Relaxed structures from a DFT study of the Si vacancy at the C core of the basal 90° Shockley partial in SiC (P63mc)

They can include metastable forms and reference structures, such as a clean host or a free molecule. Learned potentials proposed many of the starting structures, and made any amorphous part.

The defect in the dipole's cell (C448Si447), relaxed in r2SCAN:
895
Lattice="19.5304 -20.1947 -1.4829 17.7455 20.1947 1.5496 0 0 12.3107" pbc="T T T"
Si 5.355 -2.223 -0.077
C 19.089 -17.972 -0.024
Si 20.882 -17.344 -0.019
C 20.971 -15.451 0.003
C 15.681 -15.426 -0.011
Si 17.454 -14.802 -0.002
Si 22.761 -14.823 0.013
C 17.495 -12.91 0.016
C 22.807 -12.921 0.033
Si 15.732 -12.276 0.013
Si 21.035 -12.286 0.028
C 10.429 -10.4 0.017
C 15.736 -10.399 0.027
C 21.051 -10.393 0.041
Si 13.964 -9.776 0.025
Si 19.272 -9.763 0.038
C 8.657 -7.922 0.002
C 13.949 -7.9 0.037
Si 10.43 -7.327 0.027
Si 15.708 -7.268 0.046
C 10.433 -5.474 0.039
C 31.815 -5.328 0.03
Si 6.97 -4.782 -0.02
Si 12.171 -4.811 0.049
Si 28.184 -4.582 0.037
C 7.067 -2.87 -0.045
C 33.735 -2.819 -0.002
C 28.173 -2.607 0.001
Si 10.464 -2.233 -0.013
Si 31.967 -2.155 -0.02
Si 26.382 -12.322 0.055
C 26.398 -10.405 0.058
Si 24.619 -9.751 0.053
C 19.256 -7.868 0.052
C 24.619 -7.835 0.064
C 29.974 -7.84 0.054
Si 21.028 -7.233 0.061
Si 26.403 -7.184 0.067
C 15.668 -5.394 0.062
C 20.979 -5.343 0.079
C 26.389 -5.262 0.079
Si 17.412 -4.738 0.074
Si 22.747 -4.695 0.09
C 12.155 -2.955 0.069
C 17.314 -2.85 0.093
C 22.633 -2.801 0.118
Si 15.523 -2.24 0.098
Si 20.807 -2.19 0.108
Si 26.23 -2.076 0.129
C 15.325 -0.36 0.103
C 20.588 -0.307 0.127
Si 18.78 0.313 0.113
Si 13.483 0.195 0.168
Si 24.05 0.371 0.189
C 25.844 -0.219 0.296
C 29.618 -0.197 1.302
C 2.908 -0.313 1.427
C 8.324 -0.278 1.419
Si 4.718 0.309 1.393
Si 31.407 0.384 1.427
Si 18.232 -17.335 1.517
C 18.319 -15.444 1.535
Si 14.826 -14.776 1.53
Si 20.099 -14.812 1.544
C 14.852 -12.893 1.549
Si 13.087 -12.265 1.547
Si 7.789 -7.299 1.533
C 7.82 -5.422 1.518
Si 9.584 -4.799 1.549
C 4.443 -2.857 1.462
C 9.636 -2.891 1.549
C 31 -2.766 1.532
Si 7.944 -2.254 1.5
Si 2.71 -2.209 1.463
Si 34.667 -2.191 1.531
Si 29.21 -2.055 1.5
C 34.873 -0.296 1.494
Si 36.672 0.331 1.51
C 4.896 2.193 1.46
C 31.579 2.274 1.5
Si 6.718 2.789 1.477
Si 33.351 2.88 1.516
Si 28.161 3.025 1.524
C 6.791 4.683 1.516
C 28.174 4.875 1.539
Si 29.943 5.456 1.538
Si 10.428 10.42 1.548
C 15.802 12.297 1.533
C 21.114 12.3 1.537
Si 17.587 12.926 1.531
Si 22.889 12.917 1.537
Si 12.243 12.961 1.531
C 17.649 14.821 1.511
C 22.938 14.805 1.519
Si 14.1 15.476 1.507
Si 19.44 15.454 1.508
C 19.557 17.351 1.481
Si 17.809 17.993 1.479
C 23.637 -15.466 1.552
C 20.146 -12.915 1.563
C 25.478 -12.943 1.589
Si 18.378 -12.284 1.559
Si 23.703 -12.293 1.578
C 13.086 -10.399 1.56
C 18.389 -10.398 1.573
C 23.723 -10.39 1.588
Si 11.314 -9.789 1.558
Si 16.615 -9.768 1.57
Si 21.941 -9.755 1.585
Si 27.291 -9.757 1.599
C 11.307 -7.924 1.564
C 16.596 -7.882 1.585
C 21.933 -7.853 1.598
C 27.299 -7.828 1.603
Si 13.064 -7.288 1.577
Si 18.359 -7.248 1.594
Si 23.711 -7.212 1.605
Si 29.082 -7.181 1.591
C 13.038 -5.419 1.596
C 18.31 -5.363 1.612
C 23.673 -5.314 1.623
C 29.096 -5.245 1.578
Si 14.782 -4.766 1.605
Si 20.066 -4.718 1.622
Si 30.927 -4.668 1.565
Si 25.452 -4.649 1.629
C 14.704 -2.901 1.628
C 19.953 -2.826 1.645
Si 12.929 -2.259 1.622
Si 18.145 -2.211 1.639
C 15.933 2.177 1.638
C 21.249 2.23 1.638
C 26.426 2.394 1.635
Si 17.694 2.822 1.63
Si 22.985 2.88 1.64
C 12.172 4.551 1.607
C 17.606 4.713 1.606
C 22.919 4.767 1.607
Si 8.604 5.263 1.567
Si 13.987 5.262 1.602
Si 19.372 5.36 1.603
Si 24.661 5.441 1.593
C 8.626 7.197 1.562
C 13.968 7.189 1.579
C 19.335 7.256 1.582
C 24.642 7.314 1.575
C 29.95 7.326 1.556
Si 12.19 7.829 1.571
Si 17.551 7.868 1.577
Si 22.869 7.907 1.578
Si 28.178 7.934 1.558
C 12.201 9.751 1.553
C 17.549 9.762 1.558
C 22.862 9.784 1.563
Si 15.773 10.391 1.552
Si 21.094 10.408 1.557
Si 26.401 10.404 1.562
C 25.36 -2.748 1.665
Si 23.496 -2.157 1.662
C 12.712 -0.474 1.653
C 17.939 -0.327 1.655
C 23.226 -0.278 1.714
Si 16.117 0.28 1.659
Si 21.425 0.337 1.672
C 10.141 1.724 1.697
Si 12.259 2.588 1.656
Si 26.623 0.548 1.878
C 9.531 0.326 2.081
Si 28.83 0.55 2.805
C 5.493 -0.345 2.944
Si 7.245 0.285 2.936
Si 6.954 -4.808 3.04
C 7.03 -2.927 2.997
Si 5.32 -2.247 2.999
C 32.233 -0.267 2.98
Si 2.05 0.323 2.98
Si 34.029 0.345 3.028
C 2.216 2.213 3.002
C 29.003 2.397 3.042
Si 4.019 2.835 3.01
Si 30.761 2.945 3.046
C 14.978 14.831 3.049
Si 22.08 15.44 3.047
Si 16.78 15.46 3.046
C 16.895 17.359 3.023
C 19.088 -17.973 3.056
Si 20.88 -17.345 3.064
C 20.97 -15.452 3.082
C 15.681 -15.426 3.066
Si 17.454 -14.803 3.076
Si 22.76 -14.822 3.095
C 17.494 -12.91 3.094
C 22.807 -12.919 3.112
Si 15.732 -12.276 3.091
Si 21.035 -12.286 3.106
Si 26.381 -12.318 3.135
C 10.428 -10.399 3.092
C 15.735 -10.398 3.105
C 21.051 -10.393 3.119
C 26.398 -10.403 3.136
Si 13.964 -9.774 3.102
Si 19.272 -9.762 3.116
Si 24.618 -9.75 3.131
C 8.656 -7.917 3.075
C 13.948 -7.898 3.114
C 19.257 -7.868 3.131
C 24.619 -7.834 3.142
C 29.974 -7.839 3.132
Si 10.424 -7.31 3.09
Si 15.706 -7.263 3.126
Si 21.028 -7.233 3.139
Si 26.403 -7.183 3.145
C 10.418 -5.444 3.095
C 15.662 -5.387 3.147
C 31.815 -5.328 3.107
Si 12.155 -4.787 3.13
Si 28.184 -4.582 3.114
C 33.736 -2.819 3.075
C 28.174 -2.607 3.078
Si 10.362 -2.277 3.141
Si 31.967 -2.156 3.058
C 7.545 2.148 3.065
C 34.196 2.236 3.054
C 9.493 4.585 3.122
C 14.916 4.675 3.144
C 20.272 4.738 3.146
C 25.542 4.84 3.133
C 30.806 4.819 3.072
Si 11.296 5.244 3.134
Si 5.907 5.342 3.058
Si 16.695 5.333 3.138
Si 22.027 5.387 3.141
Si 27.297 5.476 3.088
C 11.297 7.18 3.111
C 16.661 7.235 3.118
C 21.995 7.276 3.119
C 27.293 7.338 3.096
Si 9.524 7.844 3.099
Si 14.872 7.844 3.111
Si 20.217 7.886 3.116
Si 25.52 7.929 3.109
C 9.534 9.77 3.088
C 14.877 9.75 3.091
C 20.21 9.773 3.097
C 25.515 9.794 3.102
Si 13.101 10.396 3.088
Si 18.438 10.4 3.092
Si 23.747 10.412 3.096
C 13.127 12.312 3.072
C 18.463 12.298 3.072
C 23.759 12.295 3.079
Si 14.92 12.932 3.068
Si 20.241 12.925 3.071
C 20.299 14.816 3.051
C 20.979 -5.343 3.157
C 26.389 -5.261 3.157
Si 17.407 -4.734 3.154
Si 22.747 -4.695 3.168
C 12.101 -2.906 3.162
C 17.299 -2.845 3.177
C 22.633 -2.801 3.196
Si 15.5 -2.231 3.17
Si 20.806 -2.189 3.187
Si 26.231 -2.076 3.207
C 15.267 -0.352 3.209
C 20.588 -0.306 3.206
Si 13.384 0.207 3.177
Si 18.779 0.315 3.192
C 13.216 2.111 3.192
C 18.605 2.209 3.172
C 23.866 2.264 3.185
Si 9.42 2.661 3.206
Si 15 2.778 3.167
Si 20.355 2.85 3.171
Si 25.567 2.977 3.172
Si 24.051 0.372 3.266
C 25.846 -0.219 3.374
C 9.697 -0.402 3.453
C 8.201 -0.521 4.249
C 29.619 -0.197 4.38
C 4.435 -2.867 4.545
Si 7.886 -2.359 4.538
Si 2.704 -2.213 4.548
C 2.887 -0.315 4.526
Si 4.682 0.309 4.514
Si 31.407 0.383 4.504
C 17.993 19.889 4.533
Si 18.231 -17.335 4.596
C 23.636 -15.463 4.635
C 18.318 -15.443 4.613
Si 14.825 -14.775 4.607
Si 20.098 -14.812 4.623
C 14.851 -12.893 4.626
C 20.145 -12.914 4.64
Si 13.087 -12.265 4.624
Si 18.377 -12.284 4.636
C 13.084 -10.398 4.636
Si 11.312 -9.786 4.63
Si 16.614 -9.767 4.648
C 11.302 -7.918 4.63
Si 7.779 -7.315 4.61
Si 13.061 -7.286 4.649
C 7.799 -5.449 4.591
Si 9.565 -4.852 4.64
Si 30.927 -4.668 4.643
C 31.001 -2.766 4.61
Si 34.667 -2.191 4.609
Si 29.211 -2.055 4.578
C 34.872 -0.296 4.574
Si 36.672 0.33 4.592
C 4.878 2.197 4.558
C 31.579 2.273 4.577
Si 6.697 2.807 4.591
Si 33.351 2.88 4.594
Si 28.161 3.025 4.602
C 6.786 4.697 4.608
C 28.174 4.875 4.616
Si 29.943 5.456 4.615
C 8.627 7.204 4.639
C 29.95 7.327 4.633
Si 12.196 7.839 4.647
Si 28.177 7.935 4.635
C 12.202 9.757 4.629
C 17.549 9.763 4.633
C 22.862 9.784 4.637
Si 10.427 10.422 4.625
Si 15.773 10.393 4.628
Si 21.092 10.406 4.633
Si 26.401 10.407 4.637
C 15.801 12.298 4.609
C 21.11 12.296 4.613
Si 17.586 12.926 4.607
Si 22.883 12.91 4.614
Si 12.243 12.962 4.608
C 17.648 14.821 4.588
C 22.926 14.791 4.592
Si 14.101 15.476 4.584
Si 19.438 15.453 4.585
C 19.554 17.352 4.56
Si 17.807 17.992 4.558
C 25.478 -12.939 4.672
Si 23.704 -12.291 4.657
C 18.388 -10.397 4.651
C 23.723 -10.389 4.666
Si 21.941 -9.755 4.662
Si 27.291 -9.754 4.678
C 16.596 -7.881 4.663
C 21.933 -7.853 4.676
C 27.298 -7.826 4.681
Si 18.359 -7.246 4.671
Si 23.711 -7.212 4.683
Si 29.082 -7.18 4.669
C 13.028 -5.414 4.668
C 18.309 -5.361 4.689
C 23.674 -5.313 4.701
C 29.097 -5.244 4.655
Si 14.765 -4.754 4.682
Si 20.065 -4.717 4.699
Si 25.453 -4.648 4.706
C 9.586 -2.997 4.668
C 14.662 -2.864 4.709
C 19.95 -2.824 4.722
C 25.36 -2.748 4.742
Si 12.873 -2.263 4.717
Si 18.14 -2.206 4.714
Si 23.497 -2.157 4.74
C 17.933 -0.322 4.731
Si 16.109 0.292 4.728
Si 21.427 0.339 4.748
C 10.475 2.109 4.736
C 15.93 2.186 4.711
C 21.25 2.231 4.715
C 26.426 2.394 4.713
Si 12.289 2.751 4.714
Si 17.694 2.827 4.704
Si 22.986 2.881 4.717
C 12.223 4.651 4.681
C 17.607 4.717 4.682
C 22.919 4.768 4.684
Si 8.603 5.274 4.659
Si 14.009 5.309 4.677
Si 19.373 5.362 4.679
Si 24.661 5.441 4.67
C 13.984 7.218 4.657
C 19.335 7.257 4.658
C 24.642 7.314 4.651
Si 17.552 7.87 4.653
Si 22.869 7.907 4.653
C 12.53 -0.39 4.783
C 23.228 -0.278 4.791
Si 10.671 0.23 4.905
Si 26.624 0.548 4.955
Si 7.454 0.231 5.886
Si 28.83 0.55 5.882
C 5.591 -0.346 5.997
C 19.086 -17.972 6.135
Si 20.877 -17.343 6.144
C 15.681 -15.425 6.144
Si 6.944 -4.833 6.124
C 7.016 -2.962 6.082
Si 5.332 -2.243 6.074
Si 31.967 -2.156 6.136
C 32.233 -0.267 6.058
Si 2.045 0.324 6.072
Si 34.029 0.345 6.107
C 7.651 2.123 6.087
C 2.211 2.215 6.088
C 34.195 2.236 6.132
C 29.003 2.397 6.119
Si 4.016 2.837 6.098
Si 30.761 2.945 6.123
C 30.806 4.819 6.149
Si 5.908 5.347 6.144
C 13.126 12.314 6.15
C 18.461 12.297 6.15
Si 14.92 12.933 6.146
Si 20.238 12.922 6.149
C 14.978 14.831 6.127
C 20.295 14.812 6.129
Si 22.076 15.431 6.127
Si 16.78 15.459 6.124
C 16.895 17.359 6.102
C 20.968 -15.45 6.161
Si 17.453 -14.802 6.153
Si 22.758 -14.821 6.173
C 17.494 -12.91 6.171
C 22.806 -12.918 6.191
Si 15.731 -12.276 6.168
Si 21.034 -12.285 6.184
Si 26.383 -12.316 6.215
C 10.429 -10.4 6.168
C 15.734 -10.398 6.182
C 21.051 -10.392 6.197
C 26.399 -10.401 6.214
Si 13.963 -9.775 6.178
Si 19.272 -9.762 6.193
Si 24.619 -9.749 6.209
C 8.652 -7.929 6.154
C 13.945 -7.898 6.187
C 19.257 -7.868 6.207
C 24.62 -7.834 6.22
C 29.974 -7.838 6.21
Si 10.424 -7.332 6.171
Si 15.704 -7.261 6.2
Si 21.028 -7.233 6.216
Si 26.403 -7.183 6.223
C 10.418 -5.48 6.18
C 15.657 -5.38 6.218
C 20.98 -5.342 6.234
C 26.39 -5.261 6.235
C 31.815 -5.327 6.185
Si 12.153 -4.811 6.213
Si 17.405 -4.732 6.228
Si 22.747 -4.695 6.245
Si 28.184 -4.582 6.192
C 17.292 -2.841 6.249
C 33.736 -2.819 6.154
C 28.174 -2.607 6.156
Si 15.494 -2.227 6.247
C 18.605 2.212 6.247
Si 9.524 2.695 6.247
Si 15.012 2.801 6.245
Si 20.355 2.851 6.248
Si 25.567 2.977 6.249
C 9.512 4.621 6.212
C 14.927 4.695 6.221
C 20.272 4.739 6.223
C 25.542 4.84 6.21
Si 11.312 5.28 6.215
Si 16.702 5.342 6.217
Si 22.027 5.388 6.218
Si 27.297 5.476 6.166
C 11.304 7.202 6.192
C 16.666 7.242 6.197
C 21.995 7.276 6.195
C 27.293 7.338 6.172
Si 9.525 7.85 6.181
Si 14.879 7.857 6.191
Si 20.217 7.886 6.193
Si 25.52 7.928 6.185
C 9.534 9.774 6.166
C 14.879 9.758 6.172
C 20.209 9.772 6.174
C 25.514 9.792 6.177
Si 13.101 10.399 6.166
Si 18.437 10.399 6.17
Si 23.743 10.405 6.174
C 23.751 12.283 6.156
C 12.096 -2.932 6.253
C 22.634 -2.801 6.273
Si 10.339 -2.381 6.269
Si 20.808 -2.188 6.262
Si 26.232 -2.076 6.284
C 15.252 -0.344 6.271
C 20.59 -0.304 6.281
Si 13.413 0.262 6.297
Si 18.783 0.319 6.263
Si 24.052 0.372 6.344
C 13.231 2.156 6.259
C 23.866 2.264 6.263
C 25.846 -0.219 6.451
C 9.898 -0.551 6.568
C 8.312 -0.541 7.285
C 29.618 -0.197 7.457
C 4.444 -2.865 7.624
Si 7.906 -2.374 7.601
Si 2.715 -2.211 7.625
C 2.924 -0.315 7.597
Si 4.749 0.301 7.567
Si 31.406 0.384 7.582
C 4.916 2.191 7.619
Si 6.757 2.776 7.634
C 19.554 17.349 7.643
Si 17.807 17.992 7.639
C 17.99 19.889 7.619
Si 18.229 -17.333 7.673
C 23.641 -15.467 7.707
C 18.317 -15.442 7.691
Si 14.825 -14.776 7.685
Si 20.096 -14.81 7.7
C 14.852 -12.894 7.704
C 20.144 -12.913 7.718
C 25.479 -12.945 7.745
Si 13.088 -12.266 7.702
Si 18.377 -12.284 7.714
Si 23.705 -12.293 7.734
C 13.086 -10.4 7.714
C 18.388 -10.397 7.728
C 23.724 -10.39 7.744
Si 11.313 -9.793 7.71
Si 16.614 -9.767 7.724
Si 21.942 -9.755 7.74
C 11.304 -7.93 7.713
C 16.595 -7.881 7.736
Si 7.772 -7.332 7.691
Si 13.062 -7.296 7.728
Si 18.359 -7.247 7.746
Si 29.082 -7.181 7.748
C 7.788 -5.476 7.675
C 13.034 -5.428 7.745
C 29.097 -5.244 7.733
Si 9.556 -4.906 7.729
Si 30.927 -4.668 7.721
C 31 -2.766 7.687
Si 34.668 -2.191 7.689
Si 29.21 -2.055 7.656
C 34.872 -0.296 7.654
Si 36.672 0.331 7.674
C 31.578 2.273 7.655
Si 33.35 2.881 7.672
Si 28.161 3.025 7.679
C 6.803 4.68 7.676
C 28.174 4.875 7.694
Si 8.616 5.273 7.739
Si 24.661 5.441 7.748
Si 29.943 5.456 7.693
C 8.629 7.206 7.723
C 13.986 7.224 7.734
C 19.337 7.258 7.736
C 24.643 7.313 7.729
C 29.95 7.326 7.71
Si 12.199 7.845 7.729
Si 17.554 7.872 7.733
Si 22.868 7.905 7.731
Si 28.178 7.935 7.712
C 12.203 9.761 7.71
C 17.549 9.765 7.713
C 22.859 9.779 7.715
Si 10.428 10.424 7.704
Si 15.774 10.395 7.708
Si 21.09 10.402 7.711
Si 26.399 10.4 7.715
C 15.801 12.299 7.688
C 21.105 12.29 7.691
Si 17.586 12.926 7.686
Si 22.877 12.9 7.692
Si 12.243 12.962 7.687
C 17.648 14.82 7.667
C 22.917 14.777 7.672
Si 14.101 15.476 7.663
Si 19.438 15.451 7.665
Si 27.292 -9.755 7.756
C 21.933 -7.853 7.753
C 27.299 -7.826 7.759
Si 23.711 -7.212 7.761
C 18.31 -5.361 7.763
C 23.674 -5.313 7.778
Si 14.769 -4.759 7.76
Si 20.066 -4.717 7.774
Si 25.453 -4.648 7.784
C 9.57 -3.08 7.769
C 14.674 -2.869 7.785
C 19.952 -2.825 7.795
C 25.36 -2.748 7.82
Si 12.891 -2.269 7.797
Si 18.145 -2.207 7.786
Si 23.497 -2.157 7.817
C 17.938 -0.322 7.797
Si 16.123 0.297 7.797
Si 21.428 0.339 7.824
C 10.504 2.077 7.817
C 15.936 2.191 7.787
C 21.249 2.231 7.792
C 26.426 2.394 7.791
Si 12.303 2.753 7.799
Si 17.698 2.83 7.782
Si 22.985 2.881 7.795
C 12.229 4.655 7.76
C 17.61 4.72 7.761
C 22.918 4.768 7.762
Si 14.014 5.315 7.756
Si 19.375 5.363 7.758
C 12.594 -0.388 7.873
C 23.228 -0.278 7.868
Si 10.726 0.182 8.02
Si 26.623 0.548 8.033
Si 7.514 0.218 8.958
Si 28.829 0.55 8.96
C 5.636 -0.349 9.073
C 32.231 -0.267 9.136
Si 2.071 0.323 9.143
C 19.089 -17.971 9.209
Si 20.882 -17.343 9.214
C 20.97 -15.45 9.235
C 15.681 -15.425 9.222
Si 17.453 -14.802 9.231
Si 22.76 -14.823 9.245
C 17.494 -12.91 9.249
Si 15.732 -12.277 9.246
C 10.429 -10.401 9.249
C 8.651 -7.93 9.237
Si 6.952 -4.825 9.204
C 7.035 -2.947 9.165
C 33.735 -2.819 9.232
C 28.174 -2.607 9.234
Si 5.349 -2.24 9.15
Si 31.967 -2.155 9.213
Si 34.027 0.346 9.185
C 7.67 2.107 9.158
C 2.222 2.215 9.158
C 34.193 2.237 9.21
C 29.003 2.397 9.197
Si 4.031 2.831 9.159
Si 30.76 2.945 9.201
C 30.805 4.819 9.227
Si 5.914 5.338 9.21
Si 27.297 5.476 9.243
C 9.535 9.773 9.245
Si 13.102 10.399 9.247
Si 18.437 10.399 9.249
C 13.127 12.314 9.229
C 18.461 12.297 9.229
C 23.745 12.274 9.235
Si 14.921 12.933 9.225
Si 20.238 12.921 9.227
C 14.978 14.831 9.206
C 20.296 14.812 9.208
Si 22.078 15.432 9.205
Si 16.781 15.459 9.203
C 16.896 17.358 9.182
C 22.807 -12.92 9.266
Si 21.035 -12.286 9.261
Si 26.384 -12.323 9.29
C 15.736 -10.399 9.259
C 21.051 -10.393 9.274
C 26.399 -10.405 9.291
Si 13.964 -9.778 9.256
Si 19.272 -9.762 9.271
Si 24.62 -9.751 9.287
C 13.948 -7.903 9.266
C 19.257 -7.868 9.284
C 24.62 -7.835 9.297
C 29.974 -7.839 9.288
Si 10.428 -7.343 9.256
Si 15.706 -7.266 9.276
Si 21.028 -7.233 9.293
Si 26.403 -7.183 9.301
C 10.425 -5.497 9.269
C 15.665 -5.388 9.291
C 20.98 -5.343 9.31
C 26.389 -5.262 9.313
C 31.815 -5.328 9.263
Si 12.161 -4.824 9.288
Si 17.411 -4.735 9.304
Si 22.747 -4.695 9.322
Si 28.184 -4.582 9.27
C 12.113 -2.947 9.322
C 17.309 -2.845 9.322
C 22.634 -2.801 9.35
Si 10.346 -2.419 9.327
Si 15.52 -2.232 9.32
Si 20.808 -2.189 9.338
C 15.303 -0.348 9.337
Si 18.785 0.317 9.338
C 13.245 2.146 9.343
C 18.604 2.21 9.326
C 23.865 2.264 9.34
Si 9.543 2.645 9.33
Si 15.017 2.8 9.328
Si 20.355 2.851 9.327
Si 25.566 2.977 9.327
C 9.521 4.593 9.297
C 14.929 4.693 9.3
C 20.272 4.739 9.302
C 25.542 4.84 9.288
Si 11.313 5.266 9.297
Si 16.703 5.342 9.297
Si 22.027 5.387 9.297
C 11.304 7.195 9.271
C 16.666 7.242 9.275
C 21.995 7.275 9.275
C 27.294 7.338 9.25
Si 9.527 7.847 9.261
Si 14.878 7.854 9.272
Si 20.217 7.885 9.273
Si 25.519 7.926 9.264
C 14.879 9.756 9.252
C 20.209 9.771 9.254
C 25.514 9.79 9.257
Si 23.74 10.399 9.252
Si 26.231 -2.076 9.362
C 20.591 -0.305 9.356
Si 13.485 0.256 9.37
Si 24.051 0.372 9.422
C 25.845 -0.219 9.529
C 9.952 -0.584 9.632
C 8.381 -0.525 10.397
C 29.617 -0.197 10.535
Si 4.782 0.302 10.642
Si 18.232 -17.334 10.749
C 4.458 -2.856 10.704
Si 7.94 -2.35 10.683
Si 2.724 -2.209 10.702
Si 29.21 -2.055 10.734
C 2.945 -0.314 10.675
C 34.873 -0.296 10.728
Si 36.673 0.332 10.744
Si 31.405 0.384 10.66
C 4.914 2.191 10.688
C 31.578 2.274 10.733
Si 6.741 2.777 10.689
Si 33.35 2.881 10.75
C 6.8 4.678 10.744
C 17.65 14.82 10.746
Si 14.1 15.476 10.741
Si 19.441 15.453 10.743
C 19.561 17.352 10.72
Si 17.812 17.993 10.716
C 18.004 19.89 10.694
C 23.639 -15.468 10.781
C 18.318 -15.443 10.768
Si 14.826 -14.776 10.763
Si 20.098 -14.812 10.776
C 14.852 -12.893 10.782
C 20.145 -12.914 10.795
C 25.478 -12.947 10.821
Si 13.088 -12.266 10.78
Si 18.378 -12.284 10.791
Si 23.704 -12.294 10.81
C 13.087 -10.4 10.793
C 18.389 -10.398 10.806
C 23.724 -10.391 10.821
Si 11.314 -9.793 10.791
Si 16.615 -9.769 10.802
Si 21.941 -9.756 10.817
Si 27.292 -9.758 10.833
C 11.307 -7.93 10.798
C 16.596 -7.883 10.814
C 21.933 -7.854 10.831
C 27.299 -7.828 10.836
Si 7.775 -7.317 10.771
Si 13.066 -7.298 10.807
Si 18.36 -7.248 10.824
Si 23.711 -7.213 10.838
Si 29.082 -7.181 10.825
C 7.795 -5.452 10.76
C 13.044 -5.433 10.821
C 18.311 -5.363 10.841
C 29.096 -5.245 10.811
Si 9.57 -4.89 10.813
Si 14.783 -4.77 10.836
Si 30.926 -4.668 10.799
C 9.594 -3.069 10.85
C 31 -2.766 10.765
Si 34.668 -2.191 10.764
Si 28.161 3.025 10.757
C 12.219 4.619 10.84
C 17.608 4.717 10.841
C 22.918 4.767 10.84
C 28.174 4.875 10.772
Si 8.615 5.256 10.812
Si 14.004 5.295 10.835
Si 19.373 5.362 10.838
Si 24.661 5.44 10.826
Si 29.943 5.456 10.771
C 8.63 7.195 10.8
C 13.981 7.21 10.812
C 19.336 7.257 10.816
C 24.643 7.313 10.808
C 29.95 7.326 10.788
Si 12.195 7.834 10.809
Si 17.552 7.87 10.812
Si 22.868 7.904 10.811
Si 28.178 7.934 10.791
C 12.202 9.754 10.789
C 17.549 9.763 10.793
C 22.86 9.779 10.795
Si 10.429 10.422 10.782
Si 15.773 10.392 10.788
Si 21.091 10.404 10.79
Si 26.399 10.399 10.796
C 15.801 12.298 10.768
C 21.107 12.292 10.77
Si 17.587 12.926 10.765
Si 22.879 12.904 10.77
Si 12.243 12.961 10.765
C 22.923 14.784 10.751
C 23.673 -5.314 10.856
Si 20.067 -4.718 10.853
Si 25.452 -4.649 10.862
C 14.715 -2.889 10.853
C 19.956 -2.826 10.874
C 25.359 -2.748 10.898
Si 12.951 -2.298 10.858
Si 18.151 -2.21 10.867
Si 23.496 -2.157 10.895
C 12.719 -0.428 10.905
C 17.952 -0.325 10.875
C 23.226 -0.278 10.946
Si 16.14 0.288 10.88
Si 21.424 0.337 10.903
C 10.506 1.965 10.95
C 15.934 2.183 10.87
C 21.248 2.23 10.871
C 26.426 2.394 10.868
Si 12.292 2.7 10.891
Si 17.696 2.826 10.864
Si 22.985 2.88 10.873
Si 10.879 -0.04 11.11
Si 26.623 0.548 11.111
Si 28.829 0.55 12.038
Si 7.565 0.268 12.086
C 5.667 -0.337 12.174
C 32.232 -0.267 12.213
Si 2.058 0.324 12.207
C 7.618 2.139 12.222
C 2.22 2.215 12.231
Si 4.028 2.834 12.23
Si 34.028 0.346 12.261
C 34.195 2.237 12.287
C 29.003 2.397 12.275
Si 30.76 2.945 12.279
C 30.806 4.819 12.305
Si 5.911 5.336 12.282
Si 27.297 5.476 12.321
C 11.299 7.174 12.349
C 27.293 7.338 12.329
Si 9.526 7.841 12.335
Si 14.871 7.841 12.35
Si 25.519 7.927 12.343
C 14.877 9.748 12.33
C 9.535 9.768 12.322
C 20.21 9.773 12.333
C 25.514 9.791 12.336
Si 13.101 10.395 12.324
Si 18.439 10.4 12.327
Si 23.742 10.404 12.331
C 13.127 12.312 12.306
C 18.464 12.298 12.307
C 23.749 12.282 12.314
Si 14.92 12.932 12.302
Si 20.242 12.925 12.305
C 14.978 14.831 12.283
C 20.302 14.815 12.286
Si 22.085 15.44 12.283
Si 16.78 15.459 12.28
C 16.895 17.358 12.257
C 13.228 2.098 12.427
C 18.604 2.207 12.405
C 23.865 2.264 12.418
Si 9.466 2.599 12.387
Si 15.005 2.779 12.412
Si 20.354 2.849 12.405
Si 25.566 2.977 12.405
C 9.507 4.562 12.373
C 14.917 4.673 12.379
C 20.272 4.737 12.38
C 25.542 4.84 12.366
Si 11.296 5.232 12.37
Si 16.695 5.333 12.376
Si 22.027 5.387 12.375
C 16.661 7.235 12.353
C 21.995 7.275 12.354
Si 20.217 7.886 12.351
C 17.997 19.89 13.764
